Relaxed crystal structures

InGeTe (R-3m), relaxed in rev-vdW-DF2:
{"group": "R-3m", "cell": {"a": 4.229, "c": 36.803}, "sites": [["In", "6c", 0, 0, 0.2491], ["Ge", "6c", 0, 0, 0.1772], ["Te", "6c", 0, 0, 0.3779]]}

InAsTe3 (P21/m), relaxed in rev-vdW-DF2:
{"group": "P2_1/m", "cell": {"a": 7.085, "b": 4.203, "c": 10.065, "beta": 90.25}, "sites": [["In", "2e", 0.088, 0.25, 0.316], ["As", "2e", 0.4048, 0.25, 0.6997], ["Te", "2e", 0.0837, 0.25, 0.8517], ["Te", "2e", 0.4399, 0.25, 0.1501], ["Te", "2e", 0.7451, 0.25, 0.4989]]}

ScInTe3 (Cmc21), relaxed in rev-vdW-DF2:
{"group": "Cmc2_1", "cell": {"a": 4.177, "b": 20.422, "c": 7.436}, "sites": [["Sc", "4a", 0, 0.1702, 0], ["In", "4a", 0, 0.3646, -0.0168], ["Te", "4a", 0, 0.0803, 0.6963], ["Te", "4a", 0, 0.2451, 0.3394], ["Te", "4a", 0, 0.4166, 0.6308]]}

Bi2In2Te5 (P-3m1), relaxed in rev-vdW-DF2:
{"group": "P-3m1", "cell": {"a": 4.378, "c": 17.849}, "sites": [["Bi", "2d", "1/3", "2/3", 0.1157], ["In", "2c", 0, 0, 0.3419], ["Te", "1a", 0, 0, 0], ["Te", "2d", "1/3", "2/3", 0.4236], ["Te", "2d", "1/3", "2/3", 0.7814]]}

Bi2In2Te5 (P-3m1), relaxed in rev-vdW-DF2:
{"group": "P-3m1", "cell": {"a": 4.462, "c": 17.143}, "sites": [["In", "2d", "1/3", "2/3", 0.1023], ["Bi", "2c", 0, 0, 0.3253], ["Te", "1a", 0, 0, 0], ["Te", "2d", "1/3", "2/3", 0.4249], ["Te", "2d", "1/3", "2/3", 0.7939]]}
